Relaxed structures from a DFT study of a Si vacancy near the interface of HfO2/SiO2 on Si0.75Ge0.25(001) strained to Si

They can include metastable forms and reference structures, such as a clean host or a free molecule. Learned potentials proposed many of the starting structures, and made any amorphous part.

A periodic cell (Ge22H4Hf33O130Si99, charge -4), relaxed in HSE06:
288
Lattice="10.8885 0 0 0 10.8885 0 1.0626 -0.3853 38.1647" pbc="T T T"
O 2.81 2.779 0.148
O 8.271 8.15 0.169
Si 9.444 9.275 0.228
Si 4.017 3.871 0.268
Si 1.966 7.073 0.305
Si 4.034 9.407 0.31
Si 1.569 1.758 0.39
Si 7.161 6.998 0.421
Si 7.461 1.799 0.523
Si 9.098 3.566 0.528
Si 0.21 8.142 1.518
Ge 2.797 0.066 1.584
Si 5.642 2.779 1.64
Si 8.482 0.055 1.665
Ge 8.261 5.4 1.748
Si 3.032 5.524 1.659
Ge 5.548 8.194 1.658
Ge 10.914 2.765 1.808
Si 4.261 1.386 2.97
Ge 1.521 4.232 3.023
Si 9.771 6.797 2.975
Si 1.479 9.526 2.992
Ge 6.982 9.624 2.997
Si 4.297 6.815 3.135
Si 9.723 1.3 3.207
Si 6.878 4.102 3.151
Si 5.574 0.052 4.397
Ge 2.892 2.747 4.377
Si 8.301 2.728 4.445
Si 2.872 8.21 4.385
Ge 8.364 8.161 4.365
Si 0.22 -0.039 4.487
Si 0.156 5.522 4.453
Si 5.615 5.476 4.53
Si 1.545 1.377 5.819
Si 6.929 1.386 5.767
Si 4.222 4.115 5.797
Si 9.69 4.109 5.793
Si 7.005 6.828 5.841
Si 1.523 6.87 5.765
Si 9.698 9.53 5.782
Si 4.243 9.556 5.783
Ge 8.31 0.015 7.135
Si 2.923 0.052 7.177
Ge 5.565 2.728 7.165
Si 11.052 2.745 7.165
Ge 2.863 5.492 7.159
Si 8.373 5.479 7.197
Si 5.613 8.194 7.167
Ge 11.027 8.165 7.178
Si 9.683 1.386 8.525
Si 1.503 4.116 8.544
Si 4.275 6.819 8.548
Si 6.963 9.539 8.549
Si 4.239 1.375 8.604
Ge 6.958 4.121 8.563
Si 9.696 6.822 8.615
Ge 1.523 9.582 8.557
Si 5.657 0.026 9.92
Si 10.979 0.025 9.911
Si 2.904 2.82 9.907
Si 5.582 5.475 9.95
Si 11.072 5.46 9.949
Si 8.311 8.205 9.938
Ge 8.305 2.681 9.973
Ge 2.912 8.173 9.957
Si 1.483 1.429 11.128
Si 9.61 4.194 11.247
Si 6.997 6.796 11.265
Si 4.326 9.564 11.27
Si 6.878 1.361 11.421
Si 4.329 4.053 11.369
Si 1.538 6.808 11.362
Si 9.636 9.578 11.358
Ge 2.913 0.131 12.475
Ge 10.954 2.73 12.498
Ge 8.089 5.281 12.738
Si 3.021 5.517 12.691
Ge 5.655 8.155 12.686
Si 11.008 8.181 12.674
Si 8.253 0.005 12.816
Si 5.802 2.885 12.843
Ge 1.51 4.114 13.829
Si 1.56 9.627 13.797
Si 4.3 1.385 13.948
Si 9.576 6.812 13.932
Si 9.541 1.55 14.05
Si 4.421 6.766 14.208
Ge 6.963 9.445 14.344
Si 2.623 2.52 15.119
Si 10.851 5.303 15.137
Si 0.426 0.303 15.188
Si 3.223 8.723 15.245
Si 4.972 10.429 15.297
Si 8.469 3.304 15.404
O 7.179 4.344 15.476
Si 6.383 5.796 15.546
Si 8.066 7.594 15.588
O 1.52 1.429 15.658
O 9.784 4.208 15.787
H 0.718 5.956 16.231
O 3.075 3.369 16.441
O 11.078 10.309 16.561
H 5.188 -0.055 16.718
O 8.156 2.29 16.658
O 2.365 8.654 16.69
O 5.561 5.669 16.976
O 8.675 7.833 17.147
Si 1.174 9.414 17.504
Si 2.668 3.47 17.993
Si 7.924 2.724 18.194
O 1.152 4.058 18.201
O 10.107 5.918 18.226
O 11.088 8.344 18.224
O 6.527 3.543 18.252
Si 5.461 4.754 18.296
Si 9.727 7.48 18.342
O 2.736 1.985 18.607
O 9.311 3.469 18.635
O 3.913 4.333 18.605
O 1.89 10.35 18.615
Si 10.58 4.489 18.819
O 7.637 1.445 19.11
Si 2.083 0.809 19.48
O 5.989 5.629 19.547
O 9.091 7.755 19.84
O 0.611 1.343 19.947
O 6.825 10.009 20.061
Si 7.665 0.474 20.39
O 10.771 4.652 20.402
O 9.259 0.192 20.643
O 2.995 0.554 20.776
Si 6.396 5.141 21.038
Si 10.534 1.004 21.178
O 7.832 4.452 21.251
O 4.175 8.113 21.29
Hf 6.039 8.72 21.33
Si 9.239 7.939 21.453
O 5.266 4.098 21.581
O 3.213 5.72 21.679
O 7.134 1.123 21.76
O 6.379 6.578 21.794
Hf 9.716 4.403 21.991
O 10.338 8.919 21.973
O 10.111 2.339 22.061
O 2.807 3.144 22.202
O 9.366 6.496 22.239
Si 3.175 7.25 22.218
O 1.701 7.818 22.154
O 7.868 8.452 22.214
Si 3.84 4.364 22.264
O 11.358 0.273 22.376
Hf 3.042 1.035 22.683
O 5.517 10.028 22.71
O 11.28 4.744 23.288
Hf 0.872 9.21 23.292
O 2.798 10.01 23.431
Hf 6.595 0.773 23.642
O 4.76 1.677 23.601
Hf 7.603 6.624 23.559
O 3.646 7.292 23.826
O 1.661 1.807 23.893
O 3.825 4.58 23.921
O 6.469 4.961 23.971
Hf 10.498 1.521 24.1
O 8.865 4.824 24.118
O 8.455 1.935 24.154
Hf 1.872 3.808 24.314
O 6.007 7.586 24.388
Hf 4.567 9.22 24.43
Hf 10.463 5.996 24.843
O 0.693 7.798 24.787
O 8.866 7.403 24.935
O 10.784 10.603 24.864
O 6.442 10.104 25.009
Hf 5.046 5.877 25.119
Hf 7.474 3.565 25.18
O 11.027 2.992 25.411
O 4.004 0.116 25.49
O 6.498 1.713 25.527
O 1.424 5.442 25.54
Hf 4.497 2.14 25.853
O 2.698 3.016 26.028
O 5.539 3.971 26.086
O 3.607 8.581 26.125
Hf 2.098 7.231 26.291
O 6.812 6.152 26.448
O 3.732 5.973 26.636
O 8.768 9.68 26.685
O 9.959 5.928 26.758
Hf 10.638 10.392 26.944
Hf 8.46 7.537 26.957
Hf 6.801 10.452 26.957
O 1.628 0.711 27.143
O 7.97 3.67 27.077
O 10.021 1.4 27.214
O 1.339 9.052 27.156
Hf 3.254 10.3 27.228
Hf 1.004 2.61 27.323
O 4.554 1.27 27.641
O 6.919 8.576 27.795
Hf 6.568 4.953 28.071
O 10.067 7.821 28.249
O 7.234 1.074 28.267
O 1.908 6.793 28.287
O 10.398 3.812 28.385
Hf 8.863 2.407 28.501
O 2.254 3.738 28.504
O 4.934 3.851 28.746
Hf 3.472 5.413 28.676
O 8.148 6.036 28.738
Hf 10.073 5.768 28.911
O 5.206 6.521 28.922
O 10.647 10.275 29.044
Hf 0.863 8.468 29.212
O 2.833 9.626 29.216
Hf 5.571 1.873 29.344
Hf 5.622 8.537 29.339
O 0.906 1.833 29.605
O 7.292 3.373 29.562
O 5.42 -0.212 29.983
O 3.709 1.573 30.168
O 9.219 1.794 30.421
Hf 2.323 2.979 30.391
O 11.104 6.869 30.354
O 7.229 8.367 30.444
O 2.884 5.111 30.554
Hf 10.857 0.444 30.757
Hf 3.633 10.442 30.815
O 9.538 4.582 30.967
O 4.462 8.566 31.136
O 11.703 9.334 31.111
O 5.831 2.534 31.453
Hf 7.897 3.205 31.531
O 1.904 0.813 31.844
O 1.053 3.707 31.88
Si 7.619 8.454 31.983
Si 10.558 4.476 32.195
O 9.087 7.88 32.248
O 3.472 3.405 32.282
O 7.085 4.91 32.253
Hf 11.067 7.835 32.307
O 2.371 7.22 32.43
O 9.852 0.097 32.485
O 7.415 9.968 32.508
Hf 2.486 5.205 32.618
Si 4.797 2.614 32.697
O 7.801 1.717 32.834
O 11.179 5.803 32.858
O 6.49 7.586 32.871
O 3.198 9.842 32.973
Si 8.377 0.245 33.102
O 4.207 1.136 33.089
O 4.727 5.943 33.103
Hf 4.06 7.952 33.075
Si 2.704 0.469 33.225
Si 6.375 5.95 33.22
O 9.781 3.554 33.312
O 5.396 3.31 34.054
O 11.12 8.711 34.109
O 1.884 0.786 34.543
O 2.429 5.205 34.594
O 8.222 0.06 34.735
O 7.168 5.862 34.657
Si 9.96 3.423 34.952
O 3.433 7.612 34.99
O 11.487 2.892 35.322
O 9.246 7.444 35.443
O 8.781 2.481 35.496
O 9.582 4.891 35.501
Si 10.738 8.127 35.541
O 3.46 2.53 35.56
Si 5.083 2.791 35.568
Si 8.446 6.056 35.637
Si 2.451 6.467 35.593
Si 7.776 1.226 35.746
O 6.168 1.567 35.714
Si 1.929 1.961 35.657
O 11.831 6.998 35.904
O 5.414 3.777 36.83
O 10.779 9.197 36.801
O 1.835 1.254 37.111
O 2.834 5.881 37.076
O 7.805 6.01 37.132
O 8.077 0.749 37.255
H 5.746 9.596 37.268
H 10.665 3.612 37.38
O 3.973 7.937 38.008

A periodic cell (Ge22H4Hf33O130Si99, charge +2), relaxed in HSE06:
288
Lattice="10.8885 0 0 0 10.8885 0 1.0626 -0.3853 38.1647" pbc="T T T"
O 2.867 2.702 0.161
Si 4.065 3.805 0.236
O 8.343 8.076 0.218
Si 9.496 9.219 0.215
Si 1.606 1.699 0.334
Si 2.019 7.018 0.28
Si 4.098 9.351 0.307
Si 7.223 6.929 0.415
Si 7.512 1.752 0.489
Si 9.152 3.514 0.511
Si 0.269 8.085 1.525
Ge 2.84 0.004 1.592
Si 5.694 2.719 1.641
Si 8.523 0 1.655
Si 3.077 5.457 1.651
Ge 5.604 8.126 1.673
Ge 0.07 2.694 1.805
Ge 8.314 5.323 1.781
Si 4.32 1.317 2.963
Ge 1.577 4.154 3.005
Si 9.836 6.727 2.971
Si 1.533 9.456 3.006
Ge 7.043 9.556 2.99
Si 4.344 6.739 3.133
Si 9.774 1.223 3.204
Si 6.927 4.016 3.178
Si 5.629 -0.026 4.417
Ge 2.949 2.681 4.399
Si 2.925 8.129 4.41
Ge 8.426 8.094 4.382
Si 8.356 2.632 4.474
Si 0.209 5.434 4.476
Si 0.27 10.776 4.507
Si 5.657 5.409 4.551
Si 1.606 1.3 5.828
Si 7.006 1.265 5.805
Si 4.282 4.035 5.826
Si 9.747 4.018 5.809
Si 1.591 6.766 5.789
Si 7.062 6.757 5.848
Si 9.769 9.437 5.81
Si 4.306 9.474 5.799
Si 2.985 -0.028 7.193
Ge 5.641 2.64 7.185
Si 0.223 2.656 7.191
Ge 2.92 5.399 7.236
Si 8.425 5.399 7.204
Si 5.677 8.116 7.203
Ge 11.085 8.06 7.221
Ge 8.376 10.77 7.213
Si 4.319 1.289 8.612
Si 9.769 1.28 8.553
Si 1.538 4.018 8.601
Ge 7.037 4.033 8.575
Si 4.359 6.742 8.592
Si 9.734 6.709 8.648
Ge 1.6 9.489 8.565
Si 7.033 9.389 8.651
Si 11.062 -0.087 9.948
Si 2.97 2.706 9.925
Si 5.717 -0.057 9.959
Ge 8.394 2.602 9.987
Si 5.678 5.378 9.999
Si 11.079 5.358 10.016
Ge 2.983 8.101 9.996
Si 8.367 8.006 10.081
Si 1.62 1.282 11.155
Si 4.425 9.469 11.313
Si 6.994 1.289 11.429
Si 4.351 4.021 11.366
Si 9.706 4.002 11.36
Si 1.555 6.746 11.351
Si 9.703 9.467 11.384
Si 7.06 6.544 11.494
Ge 3.037 0.036 12.565
Ge 11.134 2.567 12.555
Si 2.981 5.433 12.668
Si 11.072 8.098 12.718
Si 8.35 -0.069 12.821
Si 5.753 2.747 12.785
Ge 5.767 8.106 12.767
Ge 8.29 4.991 13.062
Ge 1.598 4.022 13.901
Si 1.594 9.579 13.872
Si 4.373 1.342 14.101
Si 9.769 1.316 14.066
Si 9.713 6.736 14.08
Si 4.115 6.977 14.082
Ge 7.051 9.476 14.37
Si 8.809 3.173 15.159
Si 0.549 0.191 15.335
Si 2.698 2.485 15.267
Si 11.038 5.255 15.258
Si 3.209 8.831 15.385
Si 5.082 10.405 15.427
Si 8.268 7.783 15.624
O 1.625 1.344 15.727
Si 5.536 6.192 15.701
O 9.951 4.125 15.817
O 7.032 6.675 15.872
H 0.934 5.874 16.344
O 7.881 2.627 16.377
O 3.065 3.316 16.606
O 11.185 10.256 16.718
H 5.34 -0.112 16.845
O 2.463 8.665 16.846
O 4.956 5.568 17.018
O 8.855 8.062 17.114
Si 1.254 9.372 17.715
Si 7.719 2.819 18.015
Si 2.509 3.377 18.135
O 6.297 3.602 18.076
O 10.013 5.92 18.087
O 0.98 3.947 18.171
Si 5.176 4.702 18.399
Si 9.76 7.493 18.36
O 11.189 8.246 18.355
O 9.116 3.506 18.49
O 2.627 1.896 18.723
Si 10.416 4.481 18.745
O 3.685 4.265 18.844
O 7.425 1.498 18.883
O 1.937 10.267 18.857
O 5.858 5.638 19.502
Si 2.025 0.769 19.702
O 8.975 7.736 19.765
O 11.412 1.28 20.038
O 6.62 10.13 20.041
Si 7.462 0.628 20.275
O 10.617 4.705 20.308
O 9.056 0.36 20.504
O 2.901 0.608 21.027
Si 6.354 5.239 21.008
Si 10.318 1.075 21.188
O 7.794 4.573 21.213
Si 9.177 8.023 21.362
Hf 5.986 8.866 21.414
O 5.255 4.195 21.605
O 6.978 1.303 21.655
O 6.368 6.718 21.676
O 10.368 8.968 21.677
O 3.244 5.806 21.807
O 9.997 2.463 22.024
Hf 9.678 4.502 21.984
O 4.154 8.274 22.015
O 9.287 6.62 22.216
O 7.842 8.631 22.157
O 2.822 3.195 22.322
O 1.554 7.751 22.27
Si 3.858 4.414 22.357
O 10.924 0.298 22.473
Si 3.012 7.237 22.507
O 5.402 10.313 22.683
Hf 3.11 1.078 22.945
Hf 0.674 9.267 23.247
O 11.254 4.851 23.276
O 2.561 9.998 23.412
Hf 7.557 6.698 23.495
Hf 6.558 0.924 23.598
O 4.869 1.992 23.699
O 1.532 1.852 23.834
O 3.81 4.649 24.003
O 6.45 5.064 23.963
Hf 10.397 1.572 24.098
O 8.368 2.033 24.093
O 8.832 4.91 24.082
O 3.339 7.259 24.176
O 5.868 7.664 24.214
Hf 1.81 3.866 24.315
Hf 4.434 9.244 24.255
O 11.447 7.864 24.778
O 10.627 -0.244 24.875
Hf 10.406 6.071 24.873
O 8.723 7.489 24.935
O 6.207 10.227 24.988
Hf 5.022 5.963 25.139
O 3.686 0.379 25.18
Hf 7.471 3.652 25.158
O 10.977 3.105 25.395
O 6.557 1.728 25.635
O 1.359 5.523 25.588
Hf 4.524 2.228 25.843
O 2.689 3.031 26.016
O 5.561 4.05 26.069
Hf 2.14 7.356 26.141
O 3.695 8.82 26.148
O 6.692 6.293 26.472
O 3.734 6.07 26.65
O 9.774 6.024 26.749
O 8.596 9.794 26.654
Hf 6.814 -0.214 26.861
Hf 8.287 7.613 26.935
Hf 10.515 10.453 26.926
O 1.442 0.803 26.997
O 1.266 9.146 27.007
Hf 3.005 10.504 27.046
O 7.965 3.776 27.052
O 9.914 1.483 27.171
Hf 0.918 2.739 27.294
O 4.679 0.922 27.47
O 6.491 8.858 27.69
Hf 6.496 4.943 28.045
O 1.918 6.923 28.201
O 9.958 7.956 28.169
O 7.24 1.162 28.299
O 10.367 3.932 28.345
Hf 8.854 2.514 28.515
O 2.229 3.807 28.453
O 4.896 3.695 28.609
Hf 3.358 5.497 28.628
O 8.013 6.191 28.696
Hf 9.945 5.878 28.884
O 5.201 6.422 28.982
O 2.763 9.735 29.002
O 10.616 10.349 29.008
Hf 0.82 8.53 29.113
Hf 5.583 1.894 29.337
O 0.91 1.89 29.507
Hf 5.761 8.362 29.525
O 7.283 3.476 29.554
O 5.387 10.501 29.787
O 3.719 1.52 30.039
Hf 2.352 2.989 30.334
O 11.051 6.955 30.259
O 9.246 1.87 30.405
O 2.881 5.125 30.515
O 7.367 8.232 30.519
Hf 10.884 0.5 30.719
Hf 3.591 10.377 30.659
O 9.536 4.638 30.924
O 4.41 8.497 31.042
O 0.907 9.369 31.023
O 5.857 2.484 31.395
Hf 7.922 3.237 31.537
O 1.942 0.852 31.752
O 1.072 3.695 31.814
Si 10.587 4.493 32.127
Si 7.71 8.421 32.082
O 3.522 3.404 32.196
O 7.077 4.915 32.252
O 9.17 7.865 32.348
Hf 11.157 7.87 32.273
O 9.883 0.098 32.42
O 2.399 7.222 32.411
O 7.46 9.964 32.47
Hf 2.52 5.195 32.589
Si 4.828 2.602 32.656
O 7.829 1.72 32.805
O 11.241 5.818 32.764
O 6.515 7.594 32.907
O 3.214 9.845 32.852
O 4.239 1.135 33.048
Si 8.417 0.251 33.068
Si 2.738 0.476 33.136
O 4.737 5.96 33.096
Hf 4.06 7.961 33.098
Si 6.384 5.947 33.242
O 9.806 3.576 33.253
O 5.421 3.302 34.012
O 11.192 8.686 34.099
O 1.922 0.777 34.464
O 2.444 5.186 34.562
O 8.284 0.051 34.696
O 7.189 5.844 34.667
Si 10.001 3.414 34.897
O 3.432 7.602 34.975
O 11.523 2.871 35.279
O 9.274 7.434 35.441
O 3.498 2.503 35.535
O 8.826 2.474 35.458
Si 5.121 2.759 35.525
O 9.633 4.88 35.463
Si 10.773 8.1 35.521
Si 1.964 1.934 35.597
Si 8.491 6.032 35.619
Si 2.461 6.434 35.574
Si 7.825 1.216 35.702
O 6.216 1.547 35.666
O 11.85 6.962 35.91
O 5.449 3.726 36.814
O 10.814 9.158 36.802
O 1.876 1.224 37.064
O 2.874 5.844 37.052
O 7.875 5.952 37.132
O 8.116 0.737 37.221
H 5.819 9.55 37.278
H 10.733 3.596 37.381
O 4.042 7.877 38.022

A periodic cell (Ge22H4Hf33O130Si99, charge -3, net moment 1 μB), relaxed in HSE06:
288
Lattice="10.8885 0 0 0 10.8885 0 1.0626 -0.3853 38.1647" pbc="T T T"
O 2.824 2.756 0.099
O 8.29 8.132 0.14
Si 9.46 9.258 0.221
Si 4.03 3.848 0.25
Si 1.982 7.054 0.308
Si 4.047 9.382 0.3
Si 1.584 1.734 0.357
Si 7.186 6.979 0.42
Si 7.476 1.784 0.515
Si 9.11 3.549 0.513
Si 0.223 8.124 1.514
Ge 2.808 0.045 1.567
Si 5.651 2.758 1.628
Ge 5.563 8.171 1.647
Si 8.491 0.035 1.655
Ge 8.28 5.38 1.744
Si 3.046 5.498 1.651
Ge 10.931 2.742 1.781
Si 4.27 1.365 2.96
Ge 1.531 4.205 3.011
Si 9.784 6.779 2.973
Si 1.491 9.51 2.985
Ge 6.993 9.603 2.989
Si 6.888 4.081 3.141
Si 4.311 6.792 3.127
Si 9.737 1.282 3.191
Si 5.583 0.031 4.389
Ge 2.902 2.725 4.37
Si 8.313 2.707 4.435
Si 0.169 5.499 4.446
Ge 8.373 8.141 4.36
Si 2.883 8.189 4.377
Si 5.626 5.455 4.523
Si 0.228 10.832 4.479
Si 1.552 1.357 5.814
Si 6.939 1.365 5.76
Si 4.231 4.094 5.791
Si 9.697 4.09 5.788
Si 1.534 6.848 5.76
Si 7.012 6.809 5.837
Si 4.252 9.537 5.778
Si 9.706 9.512 5.777
Ge 8.315 -0.007 7.133
Si 2.93 0.033 7.172
Ge 5.574 2.708 7.16
Si 11.058 2.726 7.161
Ge 2.872 5.47 7.156
Si 8.38 5.46 7.193
Ge 11.034 8.145 7.172
Si 5.62 8.174 7.164
Si 9.688 1.367 8.52
Si 1.51 4.096 8.543
Si 4.28 6.8 8.545
Si 4.244 1.357 8.6
Ge 6.964 4.103 8.561
Si 9.7 6.804 8.613
Si 6.966 9.518 8.551
Ge 1.527 9.564 8.553
Si 5.657 0.009 9.92
Si 10.983 0.008 9.908
Si 2.907 2.799 9.909
Si 11.077 5.442 9.946
Si 5.585 5.455 9.949
Si 8.314 8.183 9.942
Ge 8.312 2.662 9.97
Ge 2.915 8.154 9.953
Si 1.486 1.408 11.134
Si 9.62 4.172 11.245
Si 6.998 6.772 11.271
Si 4.323 9.547 11.269
Si 6.88 1.347 11.417
Si 4.33 4.037 11.372
Si 1.54 6.793 11.361
Si 9.64 9.563 11.357
Ge 2.906 0.105 12.486
Ge 10.962 2.712 12.509
Ge 8.095 5.249 12.738
Si 3.017 5.5 12.695
Ge 5.651 8.141 12.682
Si 11.009 8.166 12.674
Si 8.256 -0.004 12.813
Si 5.805 2.867 12.845
Ge 1.511 4.101 13.848
Si 1.548 9.61 13.82
Si 4.298 1.369 13.946
Si 9.572 6.795 13.92
Si 9.536 1.541 14.058
Si 4.407 6.763 14.206
Ge 6.957 9.44 14.332
Si 2.626 2.497 15.128
Si 10.839 5.294 15.14
Si 11.305 0.292 15.21
Si 3.216 8.721 15.271
Si 4.972 10.42 15.301
Si 8.45 3.31 15.392
O 7.156 4.346 15.488
Si 6.361 5.8 15.532
Si 8.053 7.588 15.559
O 1.519 1.412 15.67
O 9.766 4.208 15.801
H 0.703 5.95 16.236
O 3.088 3.305 16.477
O 11.084 10.324 16.609
H 5.198 -0.063 16.722
O 8.133 2.301 16.659
O 2.375 8.675 16.737
O 5.523 5.681 16.963
O 8.672 7.836 17.119
Si 1.173 9.42 17.546
Si 2.654 3.443 18.014
Si 7.894 2.737 18.185
O 1.131 4.029 18.195
O 10.084 5.912 18.223
O 6.514 3.58 18.264
Si 5.425 4.769 18.277
Si 9.708 7.478 18.316
O 11.075 8.34 18.25
O 3.886 4.337 18.617
O 2.725 1.985 18.701
O 9.289 3.456 18.663
O 1.877 10.336 18.697
Si 10.563 4.481 18.8
O 7.554 1.461 19.1
O 5.936 5.659 19.534
Si 2.06 0.804 19.554
O 9.019 7.745 19.805
O 0.582 1.335 20.003
O 6.729 10.048 20.125
Si 7.593 0.519 20.392
O 10.78 4.673 20.386
O 9.187 0.224 20.62
O 2.94 0.559 20.889
Si 6.399 5.173 21
Si 10.449 1.028 21.188
O 7.838 4.5 21.239
Si 9.21 7.964 21.399
Hf 6.03 8.762 21.434
O 5.292 4.131 21.6
O 6.405 6.622 21.744
O 7.118 1.187 21.776
O 3.254 5.738 21.825
O 10.358 8.923 21.838
O 4.182 8.192 21.945
Hf 9.728 4.444 21.965
O 10.062 2.385 22.061
O 9.331 6.542 22.232
O 7.868 8.528 22.219
O 2.842 3.142 22.255
Si 3.89 4.346 22.334
O 1.605 7.721 22.295
O 11.168 0.279 22.439
Si 3.061 7.184 22.507
O 5.464 10.202 22.714
Hf 3.115 1.035 22.783
O 11.277 4.786 23.297
Hf 0.758 9.236 23.29
O 2.674 9.985 23.43
Hf 7.594 6.618 23.525
O 4.84 1.836 23.647
Hf 6.598 0.819 23.657
O 1.641 1.807 23.872
O 3.857 4.541 23.995
O 6.474 4.976 23.995
Hf 10.474 1.531 24.089
O 8.863 4.854 24.12
O 8.442 1.963 24.167
O 3.395 7.19 24.168
O 5.902 7.587 24.247
Hf 1.847 3.821 24.32
Hf 4.492 9.204 24.328
O 11.5 7.832 24.817
Hf 10.442 6.03 24.871
O 8.78 7.439 24.941
O 10.706 10.606 24.874
O 6.332 10.117 25.004
Hf 7.504 3.581 25.178
Hf 5.047 5.893 25.155
O 3.856 0.227 25.34
O 11.026 3.023 25.403
O 6.533 1.689 25.608
O 1.398 5.469 25.574
Hf 4.508 2.193 25.81
O 2.697 3.023 26.039
O 5.581 3.989 26.117
Hf 2.158 7.291 26.191
O 3.699 8.685 26.172
O 6.74 6.24 26.469
O 3.755 5.986 26.671
O 8.659 9.752 26.69
O 9.86 5.969 26.758
Hf 8.362 7.602 26.949
Hf 10.565 10.401 26.94
Hf 6.738 10.594 26.917
O 1.557 0.744 27.074
O 7.997 3.727 27.07
O 1.328 9.098 27.073
Hf 3.155 10.407 27.138
O 9.993 1.431 27.208
Hf 0.981 2.657 27.315
O 4.638 1.17 27.562
O 6.728 8.698 27.762
Hf 6.548 4.945 28.056
O 1.938 6.857 28.238
O 10.027 7.901 28.186
O 7.255 1.137 28.302
O 10.407 3.87 28.365
Hf 8.881 2.455 28.515
O 2.266 3.753 28.492
O 4.926 3.802 28.717
Hf 3.424 5.442 28.667
O 8.087 6.126 28.714
Hf 10.016 5.823 28.881
O 5.228 6.453 28.987
O 10.644 10.305 29.029
O 2.79 9.682 29.12
Hf 0.859 8.491 29.153
Hf 5.593 1.921 29.315
Hf 5.776 8.38 29.499
O 0.931 1.847 29.556
O 7.312 3.438 29.558
O 5.43 10.523 29.788
O 3.756 1.527 30.111
O 11.081 6.909 30.291
O 9.258 1.832 30.417
Hf 2.36 2.96 30.373
O 2.882 5.103 30.548
O 7.354 8.201 30.543
Hf 10.893 0.459 30.741
Hf 3.66 10.389 30.72
O 9.554 4.606 30.933
O 4.471 8.518 31.098
O 11.748 9.337 31.07
O 5.861 2.51 31.414
Hf 7.928 3.22 31.537
O 1.951 0.817 31.779
O 1.073 3.667 31.849
Si 10.588 4.465 32.149
Si 7.701 8.396 32.098
O 3.511 3.384 32.242
O 7.09 4.913 32.244
Hf 11.145 7.838 32.301
O 2.403 7.206 32.419
O 9.159 7.832 32.361
O 9.883 0.093 32.453
O 7.466 9.942 32.484
Hf 2.515 5.178 32.617
Si 4.836 2.595 32.674
O 7.817 1.698 32.796
O 11.24 5.788 32.794
O 6.513 7.578 32.939
O 3.226 9.829 32.898
O 4.254 1.112 33.041
Si 8.412 0.239 33.087
O 4.742 5.936 33.1
Hf 4.068 7.94 33.112
Si 2.746 0.46 33.166
Si 6.388 5.924 33.249
O 9.787 3.56 33.263
O 5.427 3.298 34.023
O 11.177 8.695 34.1
O 1.92 0.771 34.478
O 2.45 5.19 34.582
O 8.254 0.05 34.71
O 7.191 5.816 34.666
Si 9.985 3.409 34.916
O 3.432 7.595 34.981
O 11.511 2.866 35.258
O 8.796 2.473 35.441
O 9.265 7.432 35.412
O 3.484 2.511 35.503
Si 5.107 2.774 35.547
O 9.624 4.882 35.459
Si 10.757 8.114 35.532
Si 1.955 1.935 35.614
Si 8.482 6.036 35.635
Si 2.454 6.438 35.602
Si 7.801 1.216 35.727
O 6.192 1.548 35.67
O 11.834 6.966 35.883
O 5.433 3.756 36.805
O 10.802 9.18 36.786
O 1.861 1.23 37.062
O 2.844 5.859 37.072
O 7.848 5.977 37.124
O 8.104 0.748 37.229
H 5.758 9.568 37.254
H 10.659 3.581 37.351
O 3.989 7.91 37.987
